Relaxed point defects in HgSe31Mg30Zn (Pm)

Each is one defect in a periodic cell, named by the atoms that it adds and removes. Nearby atoms may have rearranged, and its site needn't be the most stable one. Unless it was free, the lattice is the bulk crystal's, which may come from another functional.

Se in place of one Zn atom (HgMg30Se32, charge +3, atomic moments summing to 0.6 μB), relaxed in r2SCAN+rVV10:
63
Lattice="-0.0052 0 10.8782 10.9105 0 -0.0052 0 10.9115 0" pbc="T T T"
Se 2.815 0.02 2.611
Hg 10.891 0.01 2.607
Se 0.022 2.661 2.62
Se 0.016 8.253 2.618
Se 8.097 10.896 2.644
Mg 5.46 0.001 2.701
Se 5.457 2.749 2.682
Mg 8.154 2.74 2.708
Mg 2.769 2.756 2.724
Se 2.689 5.461 2.658
Mg 5.469 5.458 2.707
Se 8.222 5.457 2.673
Mg 10.902 5.451 2.697
Mg 2.767 8.165 2.728
Se 5.446 8.164 2.682
Mg 8.149 8.164 2.708
Se 2.701 2.694 5.418
Mg 5.457 2.731 5.416
Se 8.197 2.707 5.409
Mg 10.896 2.711 5.426
Se 0.005 5.454 5.399
Mg 2.732 5.453 5.418
Se 5.438 5.452 5.414
Mg 8.166 5.45 5.414
Se 2.7 8.213 5.414
Mg 5.456 8.172 5.415
Se 8.191 8.192 5.411
Mg 10.891 8.192 5.431
Se 0.001 10.903 5.405
Mg 2.7 10.909 5.378
Se 5.41 10.909 5.424
Mg 8.165 10.904 5.413
Mg 10.878 10.91 7.935
Se 5.441 2.715 8.148
Mg 8.168 2.732 8.123
Mg 2.734 2.754 8.11
Mg 5.458 5.454 8.12
Mg 10.894 5.456 8.109
Mg 2.732 8.154 8.105
Se 5.439 8.19 8.147
Mg 8.166 8.171 8.122
Mg 5.477 10.907 8.114
Se 0.004 2.656 8.214
Se 2.7 5.455 8.17
Se 8.195 5.451 8.151
Se 0.002 8.249 8.211
Se 8.22 10.908 8.205
Se 2.665 10.905 8.254
Mg 10.891 2.911 10.836
Mg 2.747 5.427 10.849
Mg 8.158 5.451 10.85
Mg 10.878 7.998 10.834
Se 5.384 10.907 10.829
Se 2.679 2.626 10.859
Mg 5.478 2.737 10.854
Se 8.23 2.657 10.861
Se 0.023 5.457 10.858
Se 5.429 5.456 10.851
Mg 5.479 8.169 10.852
Se 8.227 8.25 10.858
Se 2.673 8.293 10.854
Se 2.542 10.89 10.851
Mg 7.992 10.909 10.855

Se in place of one Zn atom (HgMg30Se32, charge -3, atomic moments summing to 0.6 μB), relaxed in r2SCAN+rVV10:
63
Lattice="-0.0052 0 10.8782 10.9105 0 -0.0052 0 10.9115 0" pbc="T T T"
Mg 2.758 8.248 2.647
Hg 0.127 10.906 2.587
Mg 5.473 10.909 2.643
Mg 2.753 2.661 2.651
Mg 8.226 2.71 2.677
Se 5.502 2.766 2.703
Se 0.022 2.888 2.707
Mg 0.05 5.451 2.682
Se 2.795 5.455 2.731
Mg 5.482 5.453 2.682
Se 8.186 5.455 2.702
Se 0.024 8.015 2.708
Se 5.502 8.141 2.702
Mg 8.226 8.2 2.676
Se 8.071 10.91 2.722
Se 2.924 10.91 2.81
Mg 0.046 2.704 5.401
Mg 5.476 2.706 5.408
Se 8.213 2.743 5.41
Se 2.765 2.766 5.42
Se 0.021 5.454 5.444
Mg 2.757 5.453 5.411
Se 5.503 5.453 5.422
Mg 8.22 5.452 5.403
Se 2.765 8.142 5.42
Mg 0.046 8.203 5.404
Mg 5.477 8.201 5.407
Se 8.216 8.164 5.408
Mg 2.77 10.91 5.421
Mg 8.225 10.909 5.401
Se 0 10.909 5.539
Se 5.536 10.91 5.454
Se 2.789 10.909 8.05
Se 5.492 2.746 8.124
Mg 8.217 2.704 8.139
Se 0.019 2.768 8.118
Mg 0.041 5.453 8.138
Se 2.767 5.453 8.103
Mg 5.473 5.451 8.14
Se 8.201 5.452 8.115
Se 0.02 8.14 8.122
Se 5.495 8.157 8.122
Mg 8.218 8.201 8.138
Mg 0.085 10.91 8.13
Se 8.166 10.909 8.085
Mg 2.75 2.667 8.189
Mg 2.751 8.24 8.186
Mg 5.442 10.908 8.172
Se 10.814 10.908 10.671
Se 8.201 2.764 10.845
Se 5.515 5.455 10.841
Se 10.901 5.454 10.815
Se 8.201 8.144 10.844
Se 5.569 10.909 10.823
Mg 8.199 10.91 10.831
Mg 0.072 2.663 10.857
Mg 5.426 2.671 10.858
Se 2.752 2.816 10.858
Mg 2.751 5.455 10.861
Mg 8.211 5.452 10.852
Se 2.752 8.093 10.853
Mg 0.073 8.237 10.854
Mg 5.427 8.235 10.856

One interstitial Zn atom (Hg2Mg60Se62Zn3, charge +2), relaxed in r2SCAN+rVV10:
127
Lattice="10.9053 0 10.873 0.0052 10.9115 -10.8782 -0.0052 10.9115 10.8782" pbc="T T T"
Se 0.005 5.459 -5.412
Se 2.714 8.209 -5.411
Se 0.02 10.913 -5.382
Mg 2.754 10.91 -5.421
Se 5.436 10.91 -5.406
Se 2.713 13.613 -5.412
Se 0.003 16.363 -5.412
Mg 0.008 10.912 -2.751
Se 2.719 5.454 -2.691
Mg 2.731 8.181 -2.691
Se 5.454 8.191 -2.692
Mg 5.468 10.91 -2.72
Se 8.228 10.91 -2.677
Mg 2.732 13.643 -2.692
Se 5.454 13.63 -2.693
Se 2.72 16.369 -2.692
Se 2.673 10.912 -2.555
Se 0.008 5.484 -0.001
Mg 2.745 5.474 0.023
Se 5.451 5.453 0.011
Mg 0.003 8.071 0.047
Se 2.704 8.242 0.019
Mg 5.444 8.17 0.022
Se 8.224 8.221 0.01
Zn 2.963 10.915 0.035
Se 5.467 10.909 -0.005
Mg 8.048 10.913 -0.002
Se 2.704 13.584 0.019
Se 8.224 13.601 0.009
Mg 5.448 13.652 0.02
Mg 0.003 13.755 0.047
Se 0.01 16.342 -0.002
Mg 2.746 16.356 0.022
Se 5.451 16.369 0.012
Hg 0.07 10.914 0.968
Se 2.629 -0.001 2.621
Se 2.758 10.912 2.619
Mg 2.733 2.735 2.739
Se 5.441 2.725 2.727
Se 2.722 5.447 2.727
Mg 5.453 5.454 2.745
Se 8.182 5.461 2.725
Mg 2.688 8.216 2.741
Se 5.459 8.187 2.726
Mg 8.172 8.173 2.741
Se 10.907 8.274 2.684
Mg 5.421 10.911 2.735
Se 8.271 10.914 2.694
Mg 2.688 13.608 2.741
Se 5.457 13.636 2.725
Mg 8.169 13.65 2.738
Se 10.903 13.554 2.683
Se -0.001 13.667 2.7
Se 2.723 16.376 2.726
Mg 5.452 16.368 2.744
Se 8.181 16.363 2.725
Mg 2.731 19.09 2.736
Se 5.442 19.095 2.727
Zn 10.895 10.924 3.037
Mg 8.176 5.449 5.449
Se 0.014 10.912 5.363
Mg 2.666 10.911 5.352
Mg 5.456 2.729 5.45
Se 8.179 2.726 5.462
Mg 2.726 5.463 5.451
Se 5.448 5.456 5.46
Se 2.723 8.199 5.462
Mg 5.445 8.179 5.45
Se 8.192 8.201 5.463
Mg 10.906 8.161 5.46
Se 5.439 10.912 5.461
Mg 8.158 10.912 5.468
Se 2.722 13.623 5.462
Mg 5.446 13.642 5.451
Se 8.191 13.623 5.463
Mg 10.904 13.663 5.463
Mg 2.726 16.361 5.452
Se 5.448 16.365 5.462
Mg 8.175 16.372 5.45
Mg 5.455 19.092 5.451
Se 8.178 19.095 5.463
Mg 8.176 2.726 8.162
Se 10.903 2.689 8.205
Mg 5.449 5.456 8.166
Se 8.185 5.457 8.184
Mg 10.904 5.451 8.151
Mg 2.717 8.188 8.17
Se 5.447 8.194 8.186
Mg 8.17 8.18 8.18
Se 10.904 8.238 8.236
Mg 5.445 10.91 8.157
Se 8.234 10.911 8.244
Mg 2.718 13.636 8.168
Se 5.447 13.627 8.187
Mg 8.17 13.642 8.181
Se 10.904 13.585 8.238
Mg 5.449 16.366 8.166
Se 8.185 16.364 8.186
Mg 10.904 16.373 8.151
Mg 8.176 19.094 8.161
Se 10.902 19.134 8.204
Se 2.676 10.912 8.278
Zn 3.038 10.914 10.85
Mg 10.893 2.952 10.869
Mg 8.163 5.465 10.899
Mg 5.452 8.169 10.902
Se 8.203 8.212 10.895
Se 2.674 8.263 10.89
Se 5.473 10.908 10.878
Mg 8.115 10.911 10.947
Se 2.674 13.564 10.892
Se 8.203 13.61 10.895
Mg 5.458 13.651 10.903
Mg 8.164 16.353 10.9
Mg 10.897 18.874 10.872
Hg 0.172 10.915 11.021
Mg 10.9 5.51 13.62
Mg 8.211 8.226 13.625
Se 10.902 8.159 13.574
Mg 5.492 10.91 13.626
Se 8.126 10.911 13.593
Mg 8.213 13.596 13.624
Mg 10.902 16.317 13.619
Mg 10.899 8.245 16.258
Mg 8.241 10.911 16.261
Mg 10.899 13.578 16.257
Mg 10.9 10.911 18.765
